Relaxed structures: P63/mmc Os(0001) on P4/nmm Ta2Se(001)

5 cells of Os(0001) on 3 of Ta2Se(001), with [1-100] along [110]; the film is strained by +4.7% and +0.7% in the plane and −1.1% along its normal. The learned potential PET-MAD placed the film on the substrate, for up to three pairs of terminations. DFT then relaxed up to 6 Å on each side of the interface, with the rest of the substrate held and the rest of the film rigid, and the same atoms of each slab alone.

The interface (Os30Se12Ta24), relaxed in r2SCAN+rVV10:
66
Lattice="3.3664 3.3664 0 -6.7328 3.3664 0 0 0 43.2" pbc="T T F"
Se -3.369 1.685 6.582
Se -0.003 1.685 6.582
Se -3.369 5.052 6.582
Ta -5.053 3.363 7.791
Ta -1.686 3.363 7.791
Ta 1.68 3.363 7.791
Ta -3.365 1.684 9.394
Ta 0.001 1.684 9.394
Ta -3.365 5.05 9.394
Ta -5.05 3.366 10.912
Ta -1.683 3.366 10.912
Ta 1.683 3.366 10.912
Ta -3.366 1.683 12.54
Ta 0 1.683 12.54
Ta -3.366 5.05 12.54
Se -5.05 3.366 13.753
Se -1.683 3.366 13.753
Se 1.683 3.366 13.753
Se -3.366 1.683 16.529
Se 0 1.683 16.529
Se -3.366 5.05 16.529
Ta -5.05 3.366 17.742
Ta -1.683 3.366 17.742
Ta 1.683 3.366 17.742
Ta -3.366 1.683 19.369
Ta 0 1.683 19.369
Ta -3.366 5.05 19.369
Ta -5.047 3.37 20.867
Ta -1.691 3.378 20.887
Ta 1.69 3.363 20.895
Ta -3.349 1.676 22.575
Ta -0.018 1.706 22.58
Ta -3.368 5.062 22.584
Se -5.043 3.385 23.657
Se -1.674 3.356 23.755
Se 1.659 3.386 23.788
Os -0.242 1.998 26.092
Os 2.418 2.703 26.103
Os -4.987 3.353 26.129
Os -2.267 4.02 26.105
Os 0.395 4.731 26.091
Os -1.399 0.897 28.14
Os 1.291 1.564 28.145
Os -3.408 2.896 28.145
Os -0.706 3.57 28.14
Os -2.748 5.589 28.15
Os -0.272 2.01 30.26
Os 2.419 2.688 30.259
Os -4.984 3.355 30.257
Os -2.283 4.024 30.259
Os 0.403 4.699 30.259
Os -1.387 0.884 32.401
Os 1.306 1.558 32.401
Os -3.407 2.904 32.401
Os -0.714 3.577 32.401
Os -2.734 5.597 32.401
Os -0.259 2.01 34.554
Os 2.434 2.683 34.554
Os -4.972 3.357 34.554
Os -2.279 4.03 34.554
Os 0.414 4.703 34.554
Os -1.397 0.872 36.606
Os 1.296 1.545 36.606
Os -3.417 2.892 36.606
Os -0.723 3.565 36.606
Os -2.743 5.585 36.606

The strained slab of P63/mmc Os(0001) alone (Os30), relaxed in r2SCAN+rVV10:
30
Lattice="3.3664 3.3664 0 -6.7328 3.3664 0 0 0 24" pbc="T T F"
Os -0.289 2.026 6.768
Os 2.404 2.7 6.768
Os -5.002 3.373 6.768
Os -2.309 4.046 6.768
Os 0.384 4.72 6.768
Os -1.417 0.896 8.799
Os 1.277 1.569 8.799
Os -3.436 2.915 8.799
Os -0.743 3.589 8.799
Os -2.763 5.609 8.799
Os -0.29 2.024 10.925
Os 2.403 2.697 10.925
Os -5.003 3.371 10.926
Os -2.309 4.044 10.926
Os 0.384 4.717 10.926
Os -1.403 0.907 13.064
Os 1.29 1.58 13.064
Os -3.423 2.927 13.064
Os -0.73 3.6 13.064
Os -2.75 5.62 13.064
Os -0.275 2.033 15.217
Os 2.418 2.706 15.217
Os -4.988 3.379 15.217
Os -2.295 4.053 15.217
Os 0.398 4.726 15.217
Os -1.413 0.895 17.269
Os 1.28 1.568 17.269
Os -3.433 2.915 17.269
Os -0.739 3.588 17.269
Os -2.759 5.608 17.269
